Relaxed structures: Sc(0001) on Ta2C(01−12) (anti-CdI2 structure)

The metal film is strained to fit the substrate, and the learned potential PET-MAD placed it. DFT then relaxed the substrate's upper half and the film's two nearest planes, with the rest of the film rigid.

The strained film alone (48 Sc atoms), relaxed in r2SCAN+rVV10:
48
Lattice="-6.2056 7.2948 0 -9.3085 -7.2948 0 0 0 28.6578" pbc="T T F"
Sc -9.927 -3.289 15.215
Sc -6.546 -2.693 15.184
Sc -3.178 -2.074 15.22
Sc -11.959 -0.867 15.229
Sc -5.243 0.36 15.237
Sc -6.011 5.81 15.217
Sc -8.588 -0.268 15.264
Sc -1.882 0.964 15.298
Sc -7.323 2.788 15.342
Sc -3.967 3.398 15.288
Sc -7.843 -5.712 15.362
Sc -10.685 2.188 15.408
Sc -8.38 -2.228 17.745
Sc -5.023 -1.63 17.733
Sc -9.696 -5.265 17.832
Sc -11.744 -2.83 17.785
Sc -1.652 -1.018 17.764
Sc -13.81 -0.403 17.777
Sc -10.443 0.202 17.799
Sc -7.086 0.804 17.806
Sc -3.742 1.408 17.799
Sc -5.789 3.854 17.822
Sc -6.319 -4.643 17.857
Sc -9.147 3.257 17.853
Sc -7.819 -5.766 20.428
Sc -9.887 -3.334 20.428
Sc -6.526 -2.726 20.428
Sc -3.165 -2.118 20.428
Sc -11.956 -0.903 20.428
Sc -8.595 -0.295 20.428
Sc -5.233 0.313 20.428
Sc -1.872 0.921 20.428
Sc -10.663 2.137 20.428
Sc -7.302 2.745 20.428
Sc -3.94 3.353 20.428
Sc -6.009 5.784 20.428
Sc -9.629 -5.158 23.021
Sc -6.267 -4.55 23.021
Sc -11.697 -2.726 23.021
Sc -8.336 -2.118 23.021
Sc -4.975 -1.51 23.021
Sc -1.613 -0.903 23.021
Sc -13.766 -0.295 23.021
Sc -10.405 0.313 23.021
Sc -7.043 0.921 23.021
Sc -3.682 1.529 23.021
Sc -9.112 3.353 23.021
Sc -5.75 3.961 23.021

The substrate's slab alone (25 C and 50 Ta atoms), relaxed in r2SCAN+rVV10:
75
Lattice="-6.2056 7.2948 0 -9.3085 -7.2948 0 0 0 28.6578" pbc="T T F"
Ta -10.859 -1.873 5.5
Ta -7.756 -1.873 5.5
Ta -4.653 -1.872 5.5
Ta -7.756 5.422 5.5
Ta -4.653 5.422 5.5
C -12.41 -3.366 5.597
C -9.307 -3.366 5.597
C -6.204 -3.366 5.597
C -9.307 3.929 5.597
C -6.204 3.929 5.597
Ta -10.858 -4.801 6.101
Ta -7.756 -4.801 6.101
Ta -10.858 2.494 6.101
Ta -7.756 2.494 6.101
Ta -4.653 2.494 6.101
Ta -9.308 -7.133 7.158
Ta -12.411 0.162 7.158
Ta -9.308 0.162 7.158
Ta -6.205 0.162 7.158
Ta -3.102 0.162 7.158
C -13.962 -1.349 7.527
C -10.859 -1.349 7.527
C -7.756 -1.349 7.527
C -4.653 -1.349 7.527
C -7.756 5.945 7.527
Ta -12.411 -2.846 7.847
Ta -9.308 -2.846 7.847
Ta -6.205 -2.846 7.847
Ta -9.308 4.449 7.847
Ta -6.205 4.449 7.847
Ta -10.86 -5.164 8.99
Ta -7.757 -5.164 8.99
Ta -10.86 2.131 8.99
Ta -7.757 2.131 8.99
Ta -4.654 2.131 8.99
C -9.309 -6.671 9.308
C -12.411 0.624 9.308
C -9.309 0.624 9.308
C -6.206 0.624 9.308
C -3.103 0.624 9.308
Ta -13.963 -0.878 9.62
Ta -10.86 -0.878 9.62
Ta -7.757 -0.878 9.62
Ta -4.654 -0.878 9.62
Ta -1.551 -0.878 9.62
Ta -12.411 -3.196 10.766
Ta -9.308 -3.196 10.766
Ta -6.205 -3.196 10.766
Ta -9.308 4.098 10.766
Ta -6.205 4.098 10.766
C -10.86 -4.692 11.085
C -7.757 -4.692 11.085
C -10.86 2.602 11.085
C -7.757 2.602 11.085
C -4.654 2.602 11.085
Ta -9.309 -6.205 11.456
Ta -12.412 1.09 11.456
Ta -9.309 1.09 11.456
Ta -6.206 1.09 11.456
Ta -3.103 1.09 11.456
Ta -13.963 -1.243 12.513
Ta -10.86 -1.243 12.513
Ta -7.757 -1.243 12.513
Ta -4.654 -1.243 12.513
Ta -7.757 6.052 12.513
C -12.411 -2.677 13.014
C -9.309 -2.677 13.014
C -6.206 -2.677 13.014
C -9.309 4.617 13.014
C -6.206 4.617 13.014
Ta -10.86 -4.169 13.111
Ta -7.757 -4.169 13.111
Ta -10.86 3.126 13.111
Ta -7.757 3.126 13.111
Ta -4.654 3.126 13.111

The strained film alone (48 Sc atoms), relaxed in r2SCAN+rVV10:
48
Lattice="-6.2056 7.2948 0 -9.3085 -7.2948 0 0 0 28.6578" pbc="T T F"
Sc -7.566 -5.914 15.323
Sc -9.634 -3.482 15.323
Sc -6.273 -2.875 15.323
Sc -2.912 -2.267 15.323
Sc -11.703 -1.051 15.323
Sc -8.342 -0.443 15.323
Sc -4.98 0.165 15.323
Sc -1.619 0.773 15.323
Sc -10.41 1.989 15.323
Sc -7.049 2.597 15.323
Sc -3.687 3.204 15.323
Sc -5.756 5.636 15.323
Sc -9.412 -5.456 17.851
Sc -11.48 -3.025 17.851
Sc -8.119 -2.417 17.851
Sc -4.758 -1.809 17.851
Sc -13.549 -0.593 17.851
Sc -10.188 0.015 17.851
Sc -6.826 0.623 17.851
Sc -3.465 1.231 17.851
Sc -12.256 2.446 17.851
Sc -8.895 3.054 17.851
Sc -5.534 3.662 17.851
Sc -7.602 6.094 17.851
Sc -9.63 -3.528 20.491
Sc -6.269 -2.92 20.491
Sc -11.698 -1.096 20.491
Sc -8.337 -0.488 20.491
Sc -4.976 0.119 20.491
Sc -1.614 0.727 20.491
Sc -13.767 1.335 20.491
Sc -10.406 1.943 20.491
Sc -7.044 2.551 20.491
Sc -3.683 3.159 20.491
Sc -9.113 4.983 20.491
Sc -5.751 5.59 20.491
Sc -9.371 -5.352 23.084
Sc -11.44 -2.92 23.084
Sc -8.079 -2.312 23.084
Sc -4.717 -1.704 23.084
Sc -13.509 -0.488 23.084
Sc -10.147 0.12 23.084
Sc -6.786 0.727 23.084
Sc -3.424 1.335 23.084
Sc -12.216 2.551 23.084
Sc -8.854 3.159 23.084
Sc -5.493 3.767 23.084
Sc -7.561 6.198 23.084
